Relaxed structures from a DFT study of interstitial Li at the intrinsic stacking fault on (111) in ZnSe (F-43m)

They can include metastable forms and reference structures, such as a clean host or a free molecule. Learned potentials proposed many of the starting structures, and made any amorphous part.

A guest at one site (LiSe96Zn96, charge +1), relaxed in r2SCAN:
193
Lattice="12.0207 -6.9402 0 0 13.8803 0 0 0 26.1967" pbc="T T T"
Zn 12.017 -6.932 0.001
Zn 6.017 -3.468 0.004
Zn 4.01 0.008 0.001
Zn 2.003 3.484 0.004
Zn 10.01 3.472 0.004
Zn 2.003 10.412 0.001
Se 10.018 -3.464 2.444
Se 0 0.006 2.448
Se 4.007 0.006 2.448
Se 8.014 0.005 2.444
Se 6.01 3.476 2.444
Se -0.001 6.946 2.444
Se 4.007 6.946 2.444
Se 8.014 6.945 2.444
Se 2.003 10.416 2.448
Se 6.013 -3.466 2.45
Se 2.003 3.479 2.45
Se 10.015 3.475 2.45
Zn 8.017 -4.623 3.262
Zn 2.003 -1.151 3.263
Zn 6.011 -1.151 3.262
Zn 10.017 -1.151 3.261
Zn 0 2.32 3.262
Zn 4.007 2.32 3.262
Zn 8.011 2.317 3.262
Zn 2.003 5.793 3.262
Zn 6.01 5.789 3.261
Zn 10.016 5.789 3.262
Zn -0.001 9.259 3.262
Zn 4.007 9.259 3.262
Se 8.016 -4.622 5.715
Se 2.003 -1.151 5.718
Se 6.01 -1.151 5.715
Se 10.017 -1.151 5.715
Se 0 2.319 5.715
Se 4.006 2.319 5.715
Se 8.012 2.318 5.715
Se 2.003 5.792 5.715
Se 6.01 5.789 5.715
Se 10.018 5.789 5.715
Se 0 9.26 5.715
Se 4.007 9.26 5.715
Zn 10.019 -5.779 6.527
Zn 4.007 -2.308 6.527
Zn 8.013 -2.309 6.523
Zn 2.003 1.163 6.527
Zn 6.009 1.162 6.527
Zn 10.017 1.164 6.523
Zn 0.001 4.633 6.523
Zn 4.006 4.633 6.523
Zn 8.014 4.632 6.523
Zn 2.003 8.104 6.527
Zn 6.011 8.104 6.523
Zn 0 11.573 6.527
Se 10.018 -5.778 8.985
Se 4.006 -2.307 8.987
Se 8.01 -2.309 8.981
Se 2.003 1.161 8.987
Se 6.01 1.162 8.985
Se 10.018 1.166 8.981
Se 0.003 4.63 8.981
Se 4.004 4.63 8.981
Se 8.017 4.631 8.981
Se 2.003 8.103 8.985
Se 6.009 8.106 8.981
Se 0.001 11.573 8.987
Zn 6.008 -3.463 9.802
Zn 10.016 -3.461 9.788
Zn 0 0.006 9.797
Zn 4.007 0.006 9.797
Zn 8.018 0.005 9.788
Zn 12.018 0.003 9.788
Zn 2.003 3.473 9.802
Zn 6.012 3.479 9.788
Zn 10.019 3.477 9.802
Zn 4.009 6.943 9.788
Zn 8.01 6.945 9.788
Zn 2.003 10.416 9.797
Se 12.018 -6.933 12.272
Se 6.004 -3.461 12.274
Se 10.013 -3.456 12.255
Se 4.01 0.007 12.272
Se 8.024 0.005 12.255
Se 12.015 -0.003 12.255
Se 2.003 3.468 12.274
Se 6.015 3.485 12.255
Se 10.023 3.479 12.274
Se 4.012 6.937 12.255
Se 8.004 6.945 12.255
Se 2.003 10.413 12.272
Zn 10.002 -5.769 13.04
Zn 6.025 1.171 13.04
Zn 2.003 8.085 13.04
Zn 4.002 -2.305 13.078
Zn 8.011 -2.304 13.079
Zn 12.018 -2.312 13.079
Zn 2.003 1.156 13.078
Zn 10.022 1.162 13.079
Zn 4.009 4.628 13.079
Zn 8.016 4.636 13.079
Zn 6.005 8.103 13.079
Zn 0.005 11.576 13.078
Se 9.936 -5.731 15.514
Se 7.997 -2.295 15.546
Se 12.018 -2.329 15.546
Se 6.092 1.209 15.514
Se 10.037 1.17 15.546
Se 4.01 4.611 15.546
Se 8.031 4.645 15.546
Se 2.004 8.008 15.514
Se 5.991 8.111 15.546
Se 3.981 -2.293 15.572
Se 2.004 1.132 15.572
Se 0.026 11.587 15.572
Zn 11.873 -6.849 16.313
Zn 4.155 0.091 16.313
Zn 2.004 10.245 16.313
Zn 6.011 -3.465 16.384
Zn 10 -3.43 16.383
Zn 8.052 0.004 16.383
Zn 12 -0.027 16.383
Zn 2.004 3.476 16.384
Zn 6.028 3.51 16.383
Zn 10.017 3.475 16.384
Zn 4.028 6.913 16.383
Zn 7.976 6.944 16.383
Li 2.004 -1.152 17.189
Se 6.016 -3.468 18.827
Se 10.02 -3.467 18.828
Se 0.022 -0.007 18.806
Se 3.985 -0.007 18.806
Se 8.011 0.005 18.828
Se 2.004 3.482 18.827
Se 6.008 3.473 18.828
Se 10.012 3.472 18.827
Se 0.001 6.949 18.828
Se 4.006 6.949 18.828
Se 8.017 6.945 18.828
Se 2.004 10.441 18.806
Zn 6.016 -1.163 19.65
Zn 0.008 2.33 19.65
Zn 4 2.33 19.65
Zn 12.008 2.32 19.65
Zn 10.012 5.777 19.65
Zn 4.02 9.26 19.65
Zn 8.02 -4.625 19.659
Zn 10.017 -1.151 19.659
Zn 8.007 2.315 19.659
Zn 2.004 5.796 19.659
Zn 6.01 5.789 19.659
Zn 2.004 -1.151 19.826
Se 8.013 -4.62 22.101
Se 12.019 -4.624 22.094
Se 10.017 -1.151 22.101
Se 6.009 -1.148 22.094
Se 4.009 2.316 22.094
Se 8.015 2.32 22.101
Se 2.004 5.788 22.101
Se 6.01 5.789 22.101
Se 10.019 5.793 22.094
Se 0.004 9.259 22.094
Se 4.003 9.259 22.094
Se 2.004 -1.151 22.197
Zn 10.014 -5.776 22.928
Zn 4.039 -2.326 22.949
Zn 8.014 -2.307 22.923
Zn 2.004 1.199 22.949
Zn 6.014 1.164 22.928
Zn 10.018 1.162 22.923
Zn -0.001 4.632 22.923
Zn 4.008 4.632 22.923
Zn 8.013 4.633 22.923
Zn 11.989 4.614 22.949
Zn 2.004 8.099 22.928
Zn 6.01 8.102 22.923
Se 10.017 -5.777 25.371
Se 4.012 -2.31 25.387
Se 8.013 -2.307 25.369
Se 2.003 1.168 25.387
Se 6.011 1.163 25.371
Se 10.018 1.163 25.369
Se 0 4.632 25.369
Se 4.007 4.632 25.369
Se 8.014 4.633 25.369
Se 12.016 4.63 25.387
Se 2.003 8.102 25.371
Se 6.01 8.103 25.369
Zn 10.017 -3.463 26.191
Zn 8.015 0.005 26.191
Zn 6.01 3.477 26.191
Zn -0.001 6.945 26.191
Zn 4.008 6.945 26.191
Zn 8.013 6.945 26.191
